Relaxed surfaces of RbAuH3 (I4/mmm)

Miller indices refer to the conventional cell with roughly a = 6.2 Å, c = 8.8 Å. A slab's termination, or an adsorbate's site, needn't be the most stable one. Unless it was free, the lattice is the bulk crystal's, which may come from another functional.

A (100) slab (8 Au, 24 H and 8 Rb atoms), relaxed in r2SCAN+rVV10:
40
Lattice="6.0017 0 0 0 8.5912 0 0 0 27.2346" pbc="T T F"
H 1.139 0 7.909
H 4.863 0 7.909
Au 0 0 9.077
Rb 3.001 2.122 9.091
Rb 3.001 6.469 9.091
H 0 2.649 9.208
H 0 5.942 9.208
Au 0 4.296 9.264
H 1.168 0 10.239
H 4.834 0 10.239
H 1.83 4.296 10.911
H 4.172 4.296 10.911
Au 3.001 0 12.101
H 3.001 1.652 12.099
Rb 0 2.119 12.133
Au 3.001 4.296 12.076
Rb 0 6.472 12.133
H 3.001 6.94 12.099
H 1.834 4.296 13.24
H 4.168 4.296 13.24
H 1.167 0 13.994
H 4.835 0 13.994
Rb 3.001 2.177 15.102
H 0 2.644 15.136
Au 0 4.296 15.134
H 0 5.947 15.136
Rb 3.001 6.414 15.102
Au 0 0 15.159
H 1.171 0 16.323
H 4.831 0 16.323
H 1.833 4.296 16.995
H 4.169 4.296 16.995
Au 3.001 0 17.97
H 3.001 1.647 18.027
H 3.001 6.945 18.027
Rb 0 2.173 18.144
Rb 0 6.418 18.144
Au 3.001 4.296 18.157
H 1.862 4.296 19.325
H 4.14 4.296 19.325

A (112) slab (8 Au, 24 H and 8 Rb atoms), relaxed in r2SCAN+rVV10:
40
Lattice="6.0384 0 0 0 8.4877 0 0 0 27.3031" pbc="T T F"
H 1.242 0 8.038
H 4.801 4.244 8.083
H 0.035 1.639 9.134
Rb 3.029 2.151 9.112
Rb 3.029 6.337 9.112
H 0.035 6.849 9.134
Au 0.053 0 9.16
Au 6.004 4.244 9.208
H 4.854 0 10.24
H 1.219 4.244 10.289
H 1.856 0 10.944
H 4.216 4.244 10.968
Au 3.03 0 12.114
Rb 0.027 2.124 12.144
H 3.053 2.601 12.137
Au 3.051 4.244 12.137
H 3.053 5.886 12.137
Rb 0.027 6.363 12.144
H 4.207 0 13.275
H 1.897 4.244 13.316
H 1.232 0 13.987
H 4.961 4.244 14.028
Au 0.078 0 15.166
H 0.076 1.642 15.166
Rb 3.102 2.12 15.159
Au 0.099 4.244 15.189
Rb 3.102 6.368 15.159
H 0.076 6.845 15.166
H 4.952 0 16.335
H 1.273 4.244 16.359
H 1.91 0 17.014
H 4.313 4.244 17.063
Au 3.164 0 18.095
Au 3.076 4.244 18.143
Rb 0.1 2.093 18.192
H 3.094 2.605 18.169
H 3.094 5.883 18.169
Rb 0.1 6.395 18.192
H 4.366 0 19.22
H 1.887 4.244 19.266

A (301) slab (24 Au, 72 H and 24 Rb atoms), relaxed in r2SCAN+rVV10:
120
Lattice="12.0034 0 0 -3.0009 13.2316 0 0 0 27.5906" pbc="T T F"
H 7.448 13.207 7.16
H 1.396 12.213 7.625
H 0.993 12.115 8.249
Au 8.683 13.147 8.23
Rb 2.739 1.836 8.479
Rb 9 2.01 8.45
H -0.089 2.617 8.601
H 5.865 2.245 8.664
H -1.096 8.604 8.699
H 1.179 8.621 8.728
H 4.818 8.597 8.721
H 7.091 8.573 8.694
Au 5.912 3.865 9.006
Au -0.044 4.201 9.052
H 5.972 5.492 9.241
H -2.042 13.013 9.276
H -0.004 5.815 9.404
Rb 2.997 6.262 9.364
Rb 8.979 6.296 9.366
Au 0.027 8.345 9.851
Au 5.966 8.342 9.851
Rb 9.009 10.45 10.212
Rb 3 10.464 10.367
H 5.973 10.964 10.499
H 4.147 3.709 10.643
H 0.074 10.982 10.582
H 1.812 3.746 10.665
H 7.803 3.745 10.692
H 10.141 3.792 10.687
Au 5.995 12.565 10.886
H -1.157 8.092 10.968
H 1.186 8.1 11
H 4.807 8.099 10.999
H 7.147 8.082 10.97
Au 0.028 12.579 10.974
H 8.979 0.954 11.221
H 3.026 0.971 11.313
Rb -0.04 1.443 11.4
Rb 5.995 1.385 11.525
Au 2.984 3.488 11.797
Au 8.979 3.522 11.829
Rb 5.984 5.594 12.316
Rb -0.003 5.622 12.364
H 3 6.076 12.408
H 8.985 6.063 12.411
H -1.839 12.149 12.567
H 7.816 12.146 12.56
Au 3.005 7.685 12.786
Au 8.988 7.681 12.754
H 1.849 12.111 12.76
H 4.171 12.114 12.75
H 4.15 3.249 12.937
H 1.826 3.263 12.948
H 7.828 3.255 12.979
H 10.147 3.286 12.964
H 8.996 9.298 13.1
H 3.01 9.294 13.174
Rb 0.001 9.752 13.262
Rb 6.003 9.759 13.27
Au 8.99 11.888 13.697
Au 3.014 11.853 13.894
Rb 3 0.758 14.328
Rb 9.001 0.751 14.321
H -0.009 1.216 14.416
H 6.008 1.211 14.491
H 1.175 7.246 14.643
H 4.857 7.224 14.627
H 7.176 7.254 14.612
H -1.149 7.26 14.654
Au -0.004 2.824 14.805
Au 6.016 2.829 14.837
H -1.849 11.63 14.83
H 7.832 11.627 14.84
H 1.839 11.592 15.024
H 4.187 11.595 15.03
H 0.001 4.434 15.183
H 6.019 4.447 15.179
Rb 3.004 4.887 15.226
Rb 9.02 4.915 15.275
Au 0.016 7.022 15.794
Au 6.026 6.987 15.761
Rb 9.009 9.124 16.066
Rb 3.041 9.066 16.191
H -0.025 9.539 16.278
H 6.025 9.556 16.37
H 1.815 2.41 16.591
H 4.158 2.418 16.623
H 7.857 2.427 16.621
H 10.197 2.41 16.592
Au -0.028 11.162 16.616
Au 6.008 11.176 16.705
H 4.864 6.717 16.904
H -1.146 6.801 16.948
H 1.189 6.764 16.926
H 7.201 6.764 16.898
H -0.074 12.759 17.009
H 6.03 12.777 17.092
Rb 0.001 0.045 17.224
Rb 5.995 0.06 17.379
Au 2.973 2.164 17.739
Au 9.038 2.167 17.739
Rb 0.003 4.248 18.226
Rb 6.025 4.213 18.225
H 3.005 4.695 18.187
H 9.032 5.017 18.35
H 2.042 10.728 18.315
Au 3.045 6.309 18.538
Au 9.093 6.645 18.584
H 1.822 1.889 18.862
H 4.097 1.905 18.891
H 7.914 1.937 18.897
H 10.186 1.912 18.87
H 9.139 8.264 18.927
H 3.09 7.892 18.99
Rb 6.004 8.499 19.14
Rb 0.262 8.674 19.111
H -0.993 11.626 19.342
Au 3.32 10.593 19.36
H -1.396 11.528 19.965
H 4.555 10.534 20.431

A (211) slab (20 Au, 60 H and 20 Rb atoms), relaxed in r2SCAN+rVV10:
100
Lattice="10.4165 0 0 3.3731 11.5962 0 0 0 28.7096" pbc="T T F"
H 11.827 10.87 7.758
Au 9.814 0.061 8.261
H 11.386 6.013 8.392
Rb 6.54 1.139 8.579
Rb 8.126 7 8.607
H 0.78 0.833 8.675
H 4.232 9.191 8.812
H 2.634 3.628 8.937
H 7.553 4.058 8.976
H 9.166 9.781 9.017
H 11.108 6.106 9.086
Au 4.971 7.87 9.434
Au 3.324 2.229 9.458
H 4.031 0.802 9.896
Rb 10.353 3.105 9.932
Rb 12.031 8.987 9.927
H 5.58 3.439 10.046
H 5.731 6.49 9.958
H 7.174 9.197 10.092
Au 6.935 4.246 10.491
Au 8.543 9.996 10.524
H 8.286 5.079 10.969
H 9.895 10.821 10.98
Rb 5.078 11.06 11.005
H 7.953 1.898 11.214
Rb 3.461 5.24 11.192
H 9.636 7.691 11.163
H 4.051 8.217 11.603
Au 8.648 0.489 11.722
H 2.355 2.422 11.651
Au 10.324 6.298 11.725
H 6.299 4.411 11.99
H 7.914 10.211 12.021
H 11.051 4.908 12.247
H 12.73 10.681 12.237
Rb 5.193 1.564 12.452
Rb 6.86 7.385 12.489
H 10.775 1.791 12.63
H 12.463 7.599 12.606
Au 1.691 2.609 13.145
Au 3.388 8.42 13.101
H 3.042 3.427 13.62
H 4.738 9.235 13.574
Rb 8.655 3.633 13.7
Rb 10.348 9.469 13.722
H 2.8 0.313 13.837
H 4.495 6.126 13.876
H 7.645 0.789 14.105
H 9.355 6.604 14.056
Au 5.187 4.704 14.355
Au 6.874 10.502 14.355
H 2.729 8.618 14.604
H 1.019 2.803 14.654
H 5.879 3.281 14.833
H 7.574 9.095 14.873
Rb 1.719 5.774 15.01
Rb 3.399 11.534 14.988
H 5.636 0.172 15.135
H 7.333 5.981 15.09
Au 6.986 0.988 15.609
Au 8.683 6.798 15.564
H 8.327 1.808 16.103
H 10.016 7.616 16.08
Rb 3.514 2.022 16.221
Rb 5.181 7.843 16.258
H 9.74 4.499 16.463
H 11.434 10.322 16.473
H 4.075 4.996 16.72
H 5.833 10.792 16.688
Au 10.467 3.11 16.985
Au 12.142 8.918 16.988
H 6.323 1.191 17.106
H 8.019 6.985 17.058
H 0.739 1.716 17.546
Rb 6.914 4.168 17.518
H 2.421 7.509 17.496
H 2.088 4.329 17.741
Rb 8.669 9.943 17.704
H 3.853 10.183 17.73
Au 3.439 5.161 18.218
Au 5.204 11.008 18.185
H 3.2 0.21 18.618
H 4.794 5.969 18.663
Rb 8.76 0.42 18.782
H 4.643 2.917 18.752
Rb 10.438 6.302 18.777
H 6.343 8.606 18.814
Au 5.403 1.537 19.276
Au 7.05 7.178 19.252
H 9.683 3.301 19.623
H 2.821 5.349 19.734
H 4.581 11.222 19.693
H 7.74 5.779 19.772
H 6.142 0.217 19.897
H 9.594 8.574 20.035
Rb 2.248 2.407 20.102
Rb 3.834 8.268 20.13
H 9.405 3.395 20.317
Au 10.976 9.346 20.449
H 12.337 10.133 20.952

A (101) slab (12 Au, 36 H and 12 Rb atoms), relaxed in r2SCAN+rVV10 with the first 28 atoms held:
60
Lattice="6.0384 0 0 -0.0732 10.4162 0 0 0 30.6602" pbc="T T F"
H 1.897 1.028 12.596
H 3.056 3.052 12.596
H 4.879 6.236 12.596
H 0 8.26 12.596
Rb 0.037 3.437 12.87
Rb 3.019 8.645 12.87
H 4.934 0.632 13.152
H 1.879 5.84 13.152
Au 3.056 5.166 14.1
Au 0 10.374 14.1
H 4.233 4.492 15.048
H 1.177 9.7 15.048
Rb 3.092 1.687 15.33
Rb 0.037 6.895 15.33
H 0.073 2.072 15.604
H 1.232 4.096 15.604
H 3.056 7.281 15.604
H 4.215 9.304 15.604
Au 0.073 3.416 16.56
Au 3.056 8.624 16.56
H 4.953 2.736 17.516
H 0.073 4.76 17.516
H 1.897 7.944 17.516
H 3.056 9.968 17.516
Rb 3.092 5.145 17.79
Rb 0.037 10.353 17.79
H 1.952 2.34 18.072
H 4.934 7.548 18.072
Rb 2.929 1.729 8.032
H 4.795 3.88 8.163
H 1.771 9.542 8.237
Au 5.975 3.322 9.164
Au 2.887 8.835 9.224
H 1.174 2.762 10.1
H 4.04 8.083 10.128
Rb 3.039 5.319 10.304
Rb 5.956 10.291 10.443
H 3.03 0.369 10.677
H 4.203 2.397 10.671
H 0.019 5.572 10.687
H 1.163 7.586 10.69
Au 3.046 1.715 11.636
Au 0.011 6.908 11.648
Au 3.119 1.663 19.03
Au 0.101 6.874 18.978
H 1.289 6.2 19.909
H 4.289 0.985 19.996
Rb 0.054 3.543 20.21
Rb 3.067 8.504 20.307
H 3.06 3.746 20.522
H 1.248 0.657 20.591
H 4.188 5.795 20.593
H 0.003 9.108 20.675
Au 0.019 0.081 21.517
Au 3.027 5.084 21.5
H 0.007 1.461 22.428
H 4.805 9.846 22.444
H 1.901 4.408 22.479
H 3.037 6.373 22.48
Rb 3.034 1.726 22.63

A (213) slab (12 Au, 36 H and 12 Rb atoms), relaxed in r2SCAN+rVV10 with the first 23 atoms held:
60
Lattice="6.0384 0 0 2.9826 13.0846 0 0 0 28.944" pbc="T T F"
H 0.073 0.211 12.4
Rb 3.092 0.672 12.509
H 7.271 7.136 12.836
Au 6.112 2.736 12.998
H 7.935 11.421 13.161
Rb 3.092 4.801 13.488
H 6.112 5.261 13.597
H 4.934 11.263 13.825
Au 6.112 6.866 13.977
H 1.25 2.468 14.13
H 6.112 8.47 14.358
Rb 3.092 8.93 14.467
H 4.288 2.31 14.794
Au 6.112 10.995 14.957
H 4.953 6.595 15.119
Rb 3.092 13.06 15.446
H 3.129 0.435 15.555
H 1.952 6.437 15.783
Au 3.129 2.04 15.936
H 7.289 10.727 16.088
H 3.129 3.644 16.316
Rb 6.148 4.104 16.425
H 4.288 10.569 16.753
H 5.041 12.586 8.043
H 4.311 3.585 9.046
Rb 6.101 1.081 9.337
Au 6.109 12.425 9.264
H 3.088 1.767 9.711
Au 3.113 3.356 10.131
H 1.879 7.717 10.121
H 7.261 12.185 10.442
H 3.116 4.969 10.496
Rb 6.108 5.463 10.478
H 4.248 11.936 10.925
H 1.86 3.104 11.171
Au 3.074 7.49 11.222
Rb 6.096 9.667 11.272
H 3.119 10.089 11.669
H 4.932 3.006 11.876
Au 3.074 11.686 12.036
H 4.337 7.274 12.279
Au 3.115 6.178 16.93
H 1.962 1.765 17.084
Rb 6.133 8.227 17.208
H 3.127 8.705 17.488
H 4.998 1.631 17.871
Au 3.097 10.316 17.857
H 4.277 5.923 18.101
H 3.137 11.91 18.25
Rb 6.152 12.42 18.301
H 7.232 5.832 18.825
Au 6.248 1.35 18.91
H 7.957 10.071 18.995
Rb 3.116 3.398 19.313
H 6.066 4.074 19.669
Au 5.996 5.68 19.89
H 1.423 1.079 19.993
H 5.985 7.314 20.168
Rb 2.992 7.619 20.176
H 4.801 5.446 20.987
